Relaxed structures: amorphous Ge32Se28Te21S19

A learned potential made each cell by melting and quenching, and DFT then relaxed it at 0 K.

A cell of the glass, with its volume free (32 Ge, 19 S, 28 Se and 21 Te atoms), relaxed in r2SCAN+rVV10:
100
Lattice="14.4433 0 0 0 14.4433 0 0 0 14.4433" pbc="T T T"
Ge 11.136 7.453 0.099
Ge 4.821 11.225 0.102
S 0.019 0.461 0.497
Te 5.112 7.275 0.477
Se 2.386 11.583 0.458
Se 7.867 0.361 0.623
S 0.414 8.246 0.569
S 3.382 0.748 1.049
Ge 7.609 6.631 0.963
Ge 13.532 10.007 1.147
Ge 6.82 2.411 1.291
Se 1.538 4.111 1.367
S 11.939 5.783 1.401
Se 11.208 9.395 1.392
Ge 1.535 1.754 1.651
Te 8.591 4.299 1.955
S 5.82 10.964 2.034
Se 10.924 12.931 2.187
S 8.086 8.219 2.491
Ge 8.912 14.304 2.725
Ge 5.672 8.73 2.839
Ge 2.258 11.907 2.853
S 0.197 12.813 2.885
Ge 12.079 0.772 3.058
Se 5.74 2.077 3.327
S 9.865 1.631 3.642
Ge 12.094 6.358 3.56
Ge 14.293 9.637 3.565
S 3.824 13.138 3.797
Se 2.21 9.834 3.963
S 5.577 5.569 4.086
Se 14.373 7.17 4.09
Te 1.095 1.867 4.182
Ge 7.178 3.845 4.312
S 12.225 4.233 4.261
Ge 8.812 6.685 4.283
Se 7.662 13.09 4.275
S 10.855 7.754 4.66
Ge 13.872 12.743 5.014
S 12.17 14.148 5.146
Se 12.85 10.593 5.214
Ge 2.564 14.386 5.165
Ge 5.926 6.628 5.992
Se 7.841 7.969 6.105
S 4.182 8.005 6.238
Se 4.305 0.977 6.365
Te 8.147 0.105 6.473
Ge 11.783 4.212 6.463
Se 1.612 5.115 6.595
Ge 14.432 6.814 6.587
Se 1.189 13.026 6.583
Te 9.181 4.15 6.865
Se 13.103 2.338 7.101
Te 9.944 11.503 7.136
Se 12.414 6.204 7.594
Se 5.803 4.897 7.691
Se 0.191 8.918 7.678
Te 6.957 12.42 7.747
Ge 0.46 3.596 8.015
Te 4.45 13.746 8.341
Ge 4.406 8.274 8.432
Te 10.442 9.176 8.453
Se 2.105 1.996 8.682
Te 11.394 13.412 8.656
S 3.295 10.191 8.802
Se 6.6 8.432 9.296
Te 9.485 5.289 9.457
Ge 6.925 6.042 9.451
Ge 1.735 8.686 9.494
S 3.04 6.884 9.567
Te 8.437 0.929 9.694
S 14.257 4.292 10.045
Te 5.88 1.843 10.307
Te 12.555 11.622 10.372
Ge 0.919 2.426 10.676
Ge 10.052 2.779 10.827
Ge 10.401 9.945 11.043
Se 14.053 0.509 11.101
Te 4.289 11.818 11.087
Te 8.481 11.808 11.089
Se 6.018 5.719 11.594
Se 0.994 9.599 11.557
Ge 6.716 3.477 12.149
Te 12.29 7.091 12.227
S 2.298 2.675 12.431
Se 1.904 6.102 12.559
S 8.849 3.329 12.705
Te 5.1 9.377 12.745
Ge 0.243 7.746 12.87
Ge 13.296 1.311 13.208
Se 13.124 3.682 13.188
Te 5.323 13.427 13.16
Se 11.009 0.691 13.405
Ge 1.003 4.152 13.533
Se 8.995 7.125 13.533
Te 13.297 11.694 13.478
Ge 2.527 14.051 13.671
Te 8.85 11.508 13.766
Se 5.343 3.274 14.105
Ge 11.029 12.865 14.196

A cell of the glass, with its volume free (32 Ge, 19 S, 28 Se and 21 Te atoms), relaxed in r2SCAN+rVV10:
100
Lattice="14.5313 0 0 0 14.5313 0 0 0 14.5313" pbc="T T T"
Ge 9.006 11.785 0.096
Se 8.74 9.449 0.262
Te 3.634 5.747 0.421
Te 2.48 12.05 0.547
Se 9.049 3.469 0.846
Te 2.161 7.967 0.944
Te 6.491 3.437 1.04
Se 12.629 7.116 0.955
Te 12.447 0.652 1.101
Te 6.234 0.761 1.395
Te 0.528 4.041 1.868
Ge 0.2 6.598 1.969
Te 0.378 10.903 1.969
Ge 12.425 3.398 2.259
S 9.362 6.666 2.319
Se 6.067 8.122 2.417
Ge 8.363 8.668 2.483
Te 8.776 12.637 2.515
Ge 10.447 0.075 2.946
Ge 11.422 7.168 2.971
Ge 6.876 1.115 3.912
Te 9.298 2.217 3.976
S 3.439 10.013 4.001
Se 0.192 7.722 4.12
S 3.89 6.137 4.227
Ge 1.711 11.429 4.181
Te 2.66 13.881 4.195
Te 11.691 9.387 4.291
Ge 13.985 14.009 4.318
Se 11.825 5.225 4.367
Te 13.336 2.134 4.612
S 5.227 2.494 4.615
Ge 5.854 7.119 4.553
Te 8.992 9.586 4.81
Se 11.387 13.473 4.855
Se 7.568 5.538 5.056
Ge 13.861 5.964 5.422
Te 6.904 13.557 5.486
Te 1.172 4.25 5.987
S 0.404 10.933 5.969
Ge 6.187 3.89 6.083
Ge 3.809 9.498 6.137
Ge 11.351 1.196 6.346
Ge 3.015 6.044 6.283
S 5.875 8.617 6.251
Te 1.11 0.06 6.507
S 2.358 8.052 7.028
S 13.129 6.929 7.279
Se 7.721 2.635 7.406
Ge 1.55 12.127 7.512
Ge 6.558 0.545 7.557
Se 10.958 3.961 7.572
Se 3.825 11.411 7.568
Te 4.642 4.827 7.883
Se 13.108 0.268 8.066
S 8.786 10.459 8.113
S 4.424 0.787 8.229
Ge 12.584 5.289 8.711
S 12.341 10.006 8.68
Se 8.02 6.741 9.249
Se 7.356 13.985 9.528
Se 14.213 3.779 9.624
Ge 10.443 10.753 9.583
Se 0.487 11.975 9.646
Te 10.304 2.608 9.689
S 0.537 7.872 9.671
Ge 7.894 9.081 9.666
Ge 12.782 1.882 9.804
S 5.863 9.828 9.874
S 10.718 12.946 10.016
S 1.809 0.907 10.16
Ge 13 8.488 10.211
Ge 5.141 14.484 10.199
Se 11.58 6.591 10.415
Ge 4.665 7.816 10.408
Se 3.113 4.503 10.889
Se 4.116 12.464 10.912
Ge 1.924 13.337 11.023
Se 9.588 9.52 11.372
Ge 2.916 2.246 11.618
Ge 7.774 6.249 11.574
S 7.86 3.994 11.744
S 13.243 0.793 11.766
Ge 0.906 8.135 11.876
Se 5.11 1.46 12.025
Ge 9.814 13.196 12.032
Te 3.15 9.29 12.191
Se 13.453 9.424 12.35
Se 9.562 1.017 12.375
Se 5.963 7.32 12.495
Se 7.66 12.499 12.759
Se 0.144 6.073 12.874
Ge 2.131 4.833 13.049
S 9.453 6.629 13.069
Ge 11.711 1.574 13.21
Se 11.81 3.922 13.163
Ge 9.451 4.426 13.264
S 1.76 2.646 13.492
Te 0.994 13.696 13.464
Se 11.162 12.199 13.691

A cell of the glass, with its volume free (32 Ge, 19 S, 28 Se and 21 Te atoms), relaxed in r2SCAN+rVV10:
100
Lattice="14.4965 0 0 0 14.4965 0 0 0 14.4965" pbc="T T T"
Se 11.589 1.772 0.183
Se 13.382 5.105 0.378
S 9.242 9.927 0.387
S 5.658 5.337 0.543
Se 1.545 13.704 0.452
S 5.12 1.737 0.706
Te 8.378 13.929 0.666
Ge 12.791 9.941 0.84
Ge 1.174 5.152 0.948
Ge 4.436 7.22 0.86
Se 12.352 12.276 1.027
Ge 4.246 3.741 1.268
S 0.447 10.025 1.404
Ge 12.739 3.18 1.649
Ge 7.085 1.37 1.735
Ge 0.16 12.222 1.776
Ge 3.711 13.125 1.766
Se 8.395 3.323 1.977
Se 3.421 10.709 2.153
Se 11.95 8.239 2.323
Ge 9.665 8.842 2.32
S 8.293 7.066 2.477
Se 0.026 1.859 2.557
Se 8.4 12.367 2.683
S 10.569 0.619 3.138
S 11.482 4.066 3.279
Ge 1.714 5.206 3.382
Te 4.575 7.608 3.435
Se 3.612 3.765 3.583
Se 2.122 7.488 3.956
Te 6.148 1.128 4.239
Ge 10.078 13.205 4.232
Te 2.667 0.096 4.312
Ge 7.85 3.176 4.28
Se 9.227 9.93 4.348
Te 0.99 12.439 4.305
Ge 11.072 2.263 4.529
Ge 8.263 6.76 4.709
S 11.964 12.159 4.727
Ge 14.482 2.591 4.819
Se 6.577 5.041 4.769
S 0.101 4.828 4.888
Ge 11.648 9.837 5.035
Te 5.653 11.693 4.959
S 10.319 6.392 5.552
S 9.389 2.879 5.845
S 12.689 1.861 5.968
Ge 6.899 13.695 6.021
Se 1.682 1.618 6.133
Se 0.124 9.417 6.413
Se 9.202 13.499 6.443
Te 7.168 7.991 6.784
S 3.84 8.855 6.795
Ge 4.79 10.837 7.274
Ge 9.641 7.44 7.432
Se 10.9 9.47 7.679
Se 2.302 5.187 7.8
Ge 1.992 9.65 7.828
Te 5.943 3.903 8.004
Te 12.695 12.946 8.04
Te 5.368 14.317 7.991
S 13.297 6.561 8.316
Se 2.877 11.829 8.304
Ge 13.26 8.889 8.456
Te 6.986 10.574 8.732
Se 8.985 1.467 9.065
Se 13.648 2.399 9.068
Se 9.778 5.901 9.224
Ge 6.624 1.756 9.272
Ge 0.788 6.269 9.268
Ge 3.787 4.241 9.433
Ge 13.268 0.181 9.839
Te 14.028 11.298 9.918
S 2.845 2.265 10.063
Te 1.709 8.52 10.175
Te 5.895 7.461 10.379
Ge 0.787 2.942 10.713
Ge 8.464 7.032 10.901
Se 0.59 13.635 10.887
Se 9.439 9.214 11.15
Te 6.218 11.812 11.138
Ge 9.303 0.535 11.212
S 0.639 5.118 11.196
Te 4.493 5.484 11.609
Te 8.785 12.521 11.668
Se 11.635 0.273 11.751
Te 5.832 1.609 11.768
Ge 12.317 2.75 12.497
Se 0.17 1.895 12.701
S 2.695 10.639 12.81
Te 8.261 2.28 12.87
Ge 2.961 12.946 12.854
Te 9.239 6.108 13.241
Se 12.49 9.008 13.173
Ge 10.155 8.558 13.313
S 5.604 8.75 14.18
S 5.034 12.57 14.228
Te 2.054 7.317 14.333
Se 2.37 3.388 14.386
Ge 4.188 10.476 14.455

A cell of the glass, with its volume free (32 Ge, 19 S, 28 Se and 21 Te atoms), relaxed in r2SCAN+rVV10:
100
Lattice="14.4769 0 0 0 14.4769 0 0 0 14.4769" pbc="T T T"
S 2.493 10.59 0.041
Se 10.804 13.697 0.33
Te 10.242 6.549 0.438
S 5.215 8.32 0.535
Se 13.422 4.78 0.564
Ge 11.118 4.086 0.655
Ge 9.782 1.326 0.833
Ge 0.397 2.927 0.847
Ge 0.311 13.721 0.828
Te 4.724 4.316 1.136
Ge 13.025 10.215 1.11
Te 7.296 1.011 1.221
Se 13.403 1.101 1.166
Se 2.576 14.234 1.214
Se 10.693 10.066 1.584
Te 7.294 3.775 1.876
Ge 9.899 12.251 1.966
Te 7.302 11.981 2.236
Te 13.748 7.987 2.308
Se 14 12.046 2.353
Se 10.578 2.818 2.594
Te 8.652 6.862 2.647
Se 1.514 3.312 2.938
Ge 2.501 1.176 3.103
S 4.734 1.042 3.193
Te 3.924 11.681 3.798
Ge 1.348 9.567 3.873
Se 10.416 13.058 4.149
Te 3.005 7.139 4.401
Ge 8.059 13.117 4.466
Te 5.693 7.914 4.57
S 1.39 0.252 4.803
Te 13.274 9.147 4.756
Te 10.346 6.712 5.012
Se 7.792 0.929 5.139
Ge 5.454 1.301 5.273
Te 13.578 5.216 5.448
Te 12.368 1.501 5.511
Se 5.179 3.627 5.616
Ge 5.297 10.316 5.574
Ge 2.923 13.32 5.581
Te 8.828 9.13 5.972
Te 13.637 12.201 6.137
Te 9.526 4.471 6.258
Ge 2.051 9.731 6.436
Te 1.288 4.009 6.619
Te 7.281 11.749 6.56
S 4.49 14.399 6.76
Ge 2.452 6.309 6.974
Ge 12.026 3.7 7.051
Se 1.49 12.131 7.252
Ge 12.525 14.264 7.369
Se 4.167 9.828 7.568
Se 10.319 13.431 7.917
Ge 5.21 3.964 7.954
Se 4.522 6.215 8.16
Te 0.973 8.075 8.184
Ge 9.123 8.936 8.647
S 12.287 6.475 8.815
S 7.226 3.853 8.923
Se 11.34 9.637 9.034
S 4.204 2.398 9.194
S 8.65 6.921 9.418
S 4.408 12.602 9.416
S 7.461 10.235 9.49
Se 1.293 0.428 9.62
Ge 11.045 11.918 9.603
Ge 13.459 14.34 9.654
Ge 12.403 3.283 9.828
Se 7.377 0.271 9.993
S 13.203 12.172 10.131
Ge 6.215 2.333 10.211
Ge 10.611 6.095 10.199
S 10.279 3.921 10.482
Ge 2.633 13.208 10.661
Ge 13.491 7.154 10.806
Se 1.807 10.956 10.89
Se 14.414 4.758 10.976
Ge 5.628 13.549 11.029
Se 12.15 1.137 11.099
Se 3.68 5.161 11.503
Ge 8.076 10.856 11.561
Se 9.924 12.302 11.644
S 4.568 8.773 11.763
S 11.436 7.026 12.037
Se 3.836 0.085 12.222
Se 6.388 2.497 12.546
Ge 1.628 4.881 12.634
S 7.031 5.962 12.671
Se 6.351 12.014 12.658
Ge 6.265 8.017 13.038
Se 8.422 9.03 13.005
Ge 0.878 11.125 13.042
Ge 5.317 4.573 13.096
S 0.312 13.286 13.136
Se 13.289 9.982 13.237
S 10.389 2.632 13.59
S 1.851 2.855 13.637
Ge 3.423 8.667 13.704
Te 1.432 7.032 14.155

A cell of the glass, with its volume free (32 Ge, 19 S, 28 Se and 21 Te atoms), relaxed in r2SCAN+rVV10:
100
Lattice="14.6733 0 0 0 14.6733 0 0 0 14.6733" pbc="T T T"
Ge 13.549 8.764 0.02
Ge 10.175 8.253 0.357
Se 5.484 10.73 0.621
Te 2.011 4.649 0.693
S 0.574 1.161 0.989
Te 13.986 4.719 1.102
Ge 6.996 8.992 1.164
Te 13.918 12.549 1.651
Te 2.3 8.575 1.78
S 6.933 13.857 1.85
Ge 13.536 7.16 1.948
Se 9.043 9.725 1.995
S 11.3 6.729 2.091
Te 7.643 5.661 2.242
Te 13.332 0.463 2.272
Te 3.086 12.984 2.402
S 4.711 2.967 2.492
Se 5.852 7.415 2.546
Ge 5.548 12.212 2.461
Ge 2.713 3.773 3.043
S 7.986 2.279 3.265
Ge 2.511 10.659 3.353
Ge 7.492 0.148 3.794
Se 1.212 2.179 4.044
Ge 6.032 2.736 4.292
Se 2.792 5.761 4.328
Se 13.837 7.548 4.333
S 0.492 11.012 4.29
Te 11.258 4.448 4.381
Ge 14.196 4.918 4.468
Ge 11.257 7.246 4.459
Se 9.234 13.405 4.535
Se 6.224 11.386 4.593
Te 4.265 9.816 5.109
Se 5.709 0.596 5.302
S 12.051 1.057 5.723
Se 6.3 4.627 5.738
Ge 3.989 4.961 6.231
Ge 10.15 0.002 6.317
Ge 1.292 2.766 6.375
Ge 10.978 2.894 6.436
Ge 1.013 11.469 6.414
Se 2.907 12.857 6.687
S 8.961 1.874 6.762
S 3.469 2.886 6.872
Se 0.021 4.657 6.895
Se 11.838 9.299 7.098
S 13.82 12.353 7.259
S 0.362 1.09 7.529
S 0.969 9.524 7.531
Se 3.336 6.785 7.58
S 8.34 10.061 7.913
Se 9.517 6.463 8.034
Se 10.755 13.329 8.131
Ge 13.645 10.315 8.224
Ge 1.921 14.332 8.265
Se 7.041 13.291 8.374
Ge 10.003 8.774 8.566
Se 11.795 3.303 8.652
Ge 8.876 11.934 9.283
Ge 7.311 0.927 9.404
Ge 11.177 5.465 9.412
Se 13.26 6.631 9.449
S 3.996 10.564 9.43
Se 3.664 0.652 9.562
Ge 4.04 6.389 9.832
S 0.88 13.27 9.968
Te 10.079 0.959 10.135
Se 3.842 4.057 10.123
S 6.031 7.383 10.081
Se 7.295 4.043 10.52
Ge 5.504 12.866 10.525
Se 13.703 10.395 10.587
Ge 5.313 9.398 10.751
Ge 12.656 8.289 11.063
Te 10.168 8.957 11.144
Ge 2.414 10.818 11.281
Ge 2.356 14.335 11.318
Te 2.201 7.368 11.417
Ge 9.267 3.248 11.612
S 10.678 5.048 11.553
Te 7.077 10.933 11.74
Ge 5.387 3.669 11.895
Te 9.998 13.379 11.871
Te 6.975 0.12 12.097
S 1.44 1.441 12.306
Se 3.808 8.958 12.632
Se 4.877 1.508 12.702
Se 3.41 12.785 12.704
Se 13.446 7.107 12.97
Te 12.429 2.02 13.071
Te 7.418 7.937 13.469
Te 13.685 12.77 13.546
Ge 14.525 0.578 13.616
Se 4.998 5.161 13.682
Te 10.63 0.313 14.155
Te 8.763 3.223 14.167
Ge 7.317 5.435 14.329
Te 1.041 10.19 14.58
S 11.767 10.025 14.66

A cell of the glass, with its volume free (32 Ge, 19 S, 28 Se and 21 Te atoms), relaxed in r2SCAN+rVV10:
100
Lattice="14.561 0 0 0 14.561 0 0 0 14.561" pbc="T T T"
Se 13.716 1.098 0.213
Se 3.371 5.603 0.432
Se 3.822 11.008 0.36
Ge 12.07 5.678 0.529
Ge 1.395 0.366 0.696
Te 12.207 8.233 0.875
Ge 0.151 11.567 0.937
Ge 4.608 1.921 0.999
Ge 5.662 5.426 1
Te 8.002 8.811 0.962
Se 12.257 11.703 0.972
Se 9.904 5.049 1.318
Se 5.444 14.287 1.317
S 2.461 2.031 1.762
Se 0.714 9.448 1.841
Ge 13.351 2.501 2.148
Te 14.011 4.973 2.093
Te 8.901 12.835 2.109
S 1.202 13.166 2.107
Ge 11.273 14.04 2.067
Se 5.969 3.391 2.271
Te 6.08 7.464 2.539
S 11.186 2.352 2.891
Te 2.71 9.885 3.407
Te 3.577 5.761 3.937
S 14.306 1.639 3.987
Te 7.867 1.444 4.44
Ge 8.127 13.432 4.448
Te 6.148 11.764 4.593
Ge 12.191 1.479 4.737
Se 9.012 9.366 4.662
Se 12.582 10.334 4.747
Se 11.84 13.655 4.722
Se 3.872 0.344 4.866
Te 1.742 7.928 5.046
S 7.352 5.433 5.625
Se 11.745 6.638 5.564
Ge 5.246 6.241 5.75
Ge 11.016 8.884 5.792
Ge 0.069 9.844 5.921
S 5.466 8.444 6.244
Te 4.108 2.459 6.339
Te 0.855 12.349 6.307
Ge 4.827 13.258 6.253
Te 9.852 13.08 6.413
Ge 6.592 1.771 6.705
Se 0.872 1.449 6.829
Se 11.642 2.519 6.802
Ge 8.709 10.511 6.783
S 0.077 5.069 7.011
Ge 13.886 3.034 7.525
S 4.676 5.101 7.635
Ge 12.996 6.557 7.562
Te 3.204 11.749 7.647
Ge 6.927 5.064 7.797
Se 6.425 14.195 7.773
S 10.475 9.468 7.86
Te 12.991 13.469 8.27
Te 14.155 8.833 8.365
Se 7.766 2.971 8.458
Ge 5.736 8.409 8.459
Te 6.543 10.84 9.049
Se 11.59 5.636 9.238
Se 7.447 6.901 9.235
Se 3.509 8.275 9.238
Ge 1.295 0.914 9.274
S 2.668 2.879 9.603
Se 13.772 2.475 9.91
Te 13.204 11.335 10.047
Ge 11.195 14.28 10.128
S 0.599 5.991 10.455
Se 9.106 13.227 10.558
Ge 1.065 3.824 10.742
Se 10.555 1.88 10.767
Te 4.352 5.255 11.084
Ge 13.005 6.078 11.121
S 3.049 11.406 11.189
Ge 5.243 10.92 11.334
Ge 3.948 7.756 11.53
S 12.945 8.245 11.664
Se 12.937 13.443 11.794
Ge 8.797 0.64 12.09
S 5.665 8.944 12.351
Te 9.897 10.68 12.41
S 9.648 7.028 12.477
Se 6.121 12.82 12.502
Te 12.143 4.341 12.826
Se 1.972 8.183 12.775
Se 1.164 3.428 13.073
Ge 11.196 8.539 13.072
Ge 2.398 10.463 13.099
Ge 3.434 4.115 13.185
Se 2.442 14.339 13.213
S 0.347 11.346 13.299
S 4.898 2.438 13.418
Ge 11.352 12.577 13.405
S 6.921 5.473 13.716
S 10.317 14.43 13.951
Ge 4.357 13.177 14.081
Ge 8.699 6.596 14.472
